Relaxed structures from a DFT study of TiCl4 adsorbed on bare Ir(111)

They can include metastable forms and reference structures, such as a clean host or a free molecule. Learned potentials proposed many of the starting structures, and made any amorphous part.

A slab (Cl4Ir64Ti), relaxed in r2SCAN+rVV10 with the first 32 atoms held:
69
Lattice="10.8437 0 0 -5.4218 9.3909 0 0 0 28" pbc="T T F"
Ir 0 1.565 5
Ir 2.711 1.565 5
Ir 5.422 1.565 5
Ir 8.133 1.565 5
Ir -1.355 3.913 5
Ir 1.355 3.913 5
Ir 4.066 3.913 5
Ir 6.777 3.913 5
Ir -2.711 6.261 5
Ir 0 6.261 5
Ir 2.711 6.261 5
Ir 5.422 6.261 5
Ir -4.066 8.608 5
Ir -1.355 8.608 5
Ir 1.355 8.608 5
Ir 4.066 8.608 5
Ir 1.355 0.783 7.213
Ir 4.066 0.783 7.213
Ir 6.777 0.783 7.213
Ir 9.488 0.783 7.213
Ir 0 3.13 7.213
Ir 2.711 3.13 7.213
Ir 5.422 3.13 7.213
Ir 8.133 3.13 7.213
Ir -1.355 5.478 7.213
Ir 1.355 5.478 7.213
Ir 4.066 5.478 7.213
Ir 6.777 5.478 7.213
Ir -2.711 7.826 7.213
Ir 0 7.826 7.213
Ir 2.711 7.826 7.213
Ir 5.422 7.826 7.213
Ir 5.433 0.005 9.402
Ir 8.137 0.001 9.447
Ir 1.359 2.341 9.38
Ir 4.087 2.334 9.406
Ir 6.783 2.326 9.445
Ir 9.486 2.337 9.396
Ir -2.706 4.688 9.378
Ir 0.006 4.698 9.384
Ir 2.72 4.7 9.384
Ir 5.429 4.689 9.384
Ir -4.064 7.043 9.383
Ir -1.346 7.045 9.381
Ir 1.369 7.041 9.368
Ir 4.069 7.054 9.401
Ir -2.701 9.386 9.389
Ir 5.403 9.381 9.415
Ir 0.038 1.58 11.546
Ir -1.336 3.942 11.543
Ir 6.775 3.956 11.55
Ir 2.695 6.234 11.545
Ir 5.444 6.245 11.549
Ir -1.373 8.582 11.55
Ir 2.687 1.571 11.551
Ir 5.391 1.58 11.638
Ir 1.36 3.913 11.558
Ir 4.061 3.934 11.555
Ir -2.706 6.261 11.558
Ir 0.004 6.26 11.557
Ir -4.045 8.605 11.556
Ir 1.327 8.562 11.636
Ir 4.103 8.586 11.646
Ir 8.163 1.623 11.652
Ti 1.763 9.287 13.853
Cl 5.241 1.35 14.032
Cl 8.38 1.971 14.029
Cl 3.993 8.338 14.041
Cl 0.928 7.854 15.318

A slab (Cl4Ir64Ti), relaxed in r2SCAN+rVV10 with the first 32 atoms held:
69
Lattice="10.8437 0 0 -5.4218 9.3909 0 0 0 28" pbc="T T F"
Ir 0 1.565 5
Ir 2.711 1.565 5
Ir 5.422 1.565 5
Ir 8.133 1.565 5
Ir -1.355 3.913 5
Ir 1.355 3.913 5
Ir 4.066 3.913 5
Ir 6.777 3.913 5
Ir -2.711 6.261 5
Ir 0 6.261 5
Ir 2.711 6.261 5
Ir 5.422 6.261 5
Ir -4.066 8.608 5
Ir -1.355 8.608 5
Ir 1.355 8.608 5
Ir 4.066 8.608 5
Ir 1.355 0.783 7.213
Ir 4.066 0.783 7.213
Ir 6.777 0.783 7.213
Ir 9.488 0.783 7.213
Ir 0 3.13 7.213
Ir 2.711 3.13 7.213
Ir 5.422 3.13 7.213
Ir 8.133 3.13 7.213
Ir -1.355 5.478 7.213
Ir 1.355 5.478 7.213
Ir 4.066 5.478 7.213
Ir 6.777 5.478 7.213
Ir -2.711 7.826 7.213
Ir 0 7.826 7.213
Ir 2.711 7.826 7.213
Ir 5.422 7.826 7.213
Ir 0.007 0.003 9.386
Ir 8.139 0.006 9.382
Ir -1.355 2.346 9.368
Ir 1.358 2.35 9.38
Ir 4.075 2.347 9.382
Ir 6.786 2.358 9.402
Ir -2.706 4.698 9.447
Ir -0.003 4.697 9.4
Ir 2.709 4.691 9.389
Ir 5.448 4.687 9.416
Ir -4.054 7.034 9.396
Ir -1.349 7.022 9.443
Ir 1.346 7.028 9.406
Ir 4.073 7.037 9.382
Ir -2.703 9.382 9.381
Ir 0.004 9.385 9.379
Ir 8.155 1.536 11.547
Ir 5.408 1.552 11.548
Ir 5.388 6.281 11.549
Ir -4.077 8.643 11.544
Ir 0.002 1.565 11.558
Ir 2.717 1.566 11.555
Ir -1.32 3.868 11.637
Ir 1.38 3.885 11.552
Ir 4.053 3.906 11.556
Ir 6.753 3.892 11.642
Ir 0.039 6.272 11.636
Ir 2.736 6.266 11.551
Ir 1.364 8.626 11.551
Ir 4.064 8.609 11.556
Ir -1.346 8.652 11.552
Ir -2.738 6.319 11.65
Ti -1.77 4.584 13.855
Cl 6.84 3.648 14.041
Cl 0.177 6.033 14.033
Cl -2.956 6.664 14.027
Cl -0.932 3.137 15.302

A slab (Cl4Ir64Ti), relaxed in rev-vdW-DF2 with the first 32 atoms held:
69
Lattice="10.9141 0 0 -5.4571 9.4519 0 0 0 28.182" pbc="T T F"
Ir 0 1.575 5.033
Ir 2.729 1.575 5.033
Ir 5.457 1.575 5.033
Ir 8.186 1.575 5.033
Ir -1.364 3.938 5.033
Ir 1.364 3.938 5.033
Ir 4.092 3.938 5.033
Ir 6.821 3.938 5.033
Ir -2.729 6.302 5.033
Ir 0 6.302 5.033
Ir 2.729 6.302 5.033
Ir 5.457 6.302 5.033
Ir -4.092 8.664 5.033
Ir -1.364 8.664 5.033
Ir 1.364 8.664 5.033
Ir 4.092 8.664 5.033
Ir 1.364 0.788 7.26
Ir 4.092 0.788 7.26
Ir 6.821 0.788 7.26
Ir 9.55 0.788 7.26
Ir 0 3.15 7.26
Ir 2.729 3.15 7.26
Ir 5.457 3.15 7.26
Ir 8.186 3.15 7.26
Ir -1.364 5.514 7.26
Ir 1.364 5.514 7.26
Ir 4.092 5.514 7.26
Ir 6.821 5.514 7.26
Ir -2.729 7.877 7.26
Ir 0 7.877 7.26
Ir 2.729 7.877 7.26
Ir 5.457 7.877 7.26
Ir 1.367 2.357 9.44
Ir -2.725 4.72 9.44
Ir 0.005 4.728 9.444
Ir 2.737 4.73 9.444
Ir 5.463 4.721 9.444
Ir -4.092 7.089 9.444
Ir -1.356 7.09 9.441
Ir 1.376 7.086 9.429
Ir -2.72 9.448 9.449
Ir 5.467 0.006 9.463
Ir 8.189 0.001 9.508
Ir 4.113 2.349 9.467
Ir 6.826 2.342 9.505
Ir 9.546 2.353 9.457
Ir 4.095 7.101 9.463
Ir 5.438 9.442 9.476
Ir 0.037 1.592 11.622
Ir 2.704 1.581 11.627
Ir 1.368 3.94 11.633
Ir -1.346 3.97 11.619
Ir 4.086 3.96 11.631
Ir 6.818 3.984 11.625
Ir -2.725 6.303 11.633
Ir 0.003 6.301 11.632
Ir 2.711 6.276 11.62
Ir 5.478 6.286 11.625
Ir -1.383 8.639 11.625
Ir -4.072 8.662 11.631
Ir 5.426 1.591 11.712
Ir 8.214 1.633 11.725
Ir 1.333 8.619 11.71
Ir 4.129 8.643 11.72
Ti 1.781 9.36 13.94
Cl 5.289 1.362 14.117
Cl 8.434 1.983 14.116
Cl 4.013 8.405 14.127
Cl 0.947 7.931 15.416

A slab (Cl4Ir64Ti), relaxed in vdW-DF2 with the first 32 atoms held:
69
Lattice="11.2731 0 0 -5.6365 9.7628 0 0 0 29.1088" pbc="T T F"
Ir 0 1.627 5.198
Ir 2.818 1.627 5.198
Ir 5.637 1.627 5.198
Ir 8.455 1.627 5.198
Ir -1.409 4.068 5.198
Ir 1.409 4.068 5.198
Ir 4.227 4.068 5.198
Ir 7.045 4.068 5.198
Ir -2.818 6.509 5.198
Ir 0 6.509 5.198
Ir 2.818 6.509 5.198
Ir 5.637 6.509 5.198
Ir -4.227 8.949 5.198
Ir -1.409 8.949 5.198
Ir 1.409 8.949 5.198
Ir 4.227 8.949 5.198
Ir 1.409 0.814 7.499
Ir 4.227 0.814 7.499
Ir 7.045 0.814 7.499
Ir 9.864 0.814 7.499
Ir 0 3.254 7.499
Ir 2.818 3.254 7.499
Ir 5.637 3.254 7.499
Ir 8.455 3.254 7.499
Ir -1.409 5.695 7.499
Ir 1.409 5.695 7.499
Ir 4.227 5.695 7.499
Ir 7.045 5.695 7.499
Ir -2.818 8.136 7.499
Ir 0 8.136 7.499
Ir 2.818 8.136 7.499
Ir 5.637 8.136 7.499
Ir 1.408 2.434 9.741
Ir 0.003 4.888 9.748
Ir 2.823 4.89 9.748
Ir 5.64 4.875 9.747
Ir 8.455 4.874 9.742
Ir -1.401 7.326 9.744
Ir 1.419 7.329 9.736
Ir 7.043 7.324 9.747
Ir 5.648 0.004 9.77
Ir 8.449 0 9.825
Ir 4.248 2.425 9.776
Ir 7.044 2.411 9.823
Ir 9.851 2.428 9.77
Ir 4.224 7.337 9.769
Ir -2.811 9.758 9.753
Ir 5.605 9.75 9.79
Ir 0.04 1.646 11.999
Ir 2.782 1.637 12.001
Ir -1.387 4.105 11.996
Ir 1.41 4.069 12.011
Ir 4.215 4.095 12.007
Ir 7.039 4.12 12.002
Ir -2.816 6.508 12.012
Ir 0 6.512 12.013
Ir 2.792 6.479 11.995
Ir 5.659 6.486 12.001
Ir -4.202 8.947 12.008
Ir -1.431 8.914 12
Ir 5.589 1.649 12.093
Ir 8.489 1.702 12.103
Ir 4.276 8.917 12.102
Ir 1.376 8.9 12.172
Ti 1.781 9.604 14.449
Cl 5.434 1.345 14.598
Cl 8.645 1.963 14.624
Cl 4.073 8.638 14.606
Cl 0.931 8.146 15.937
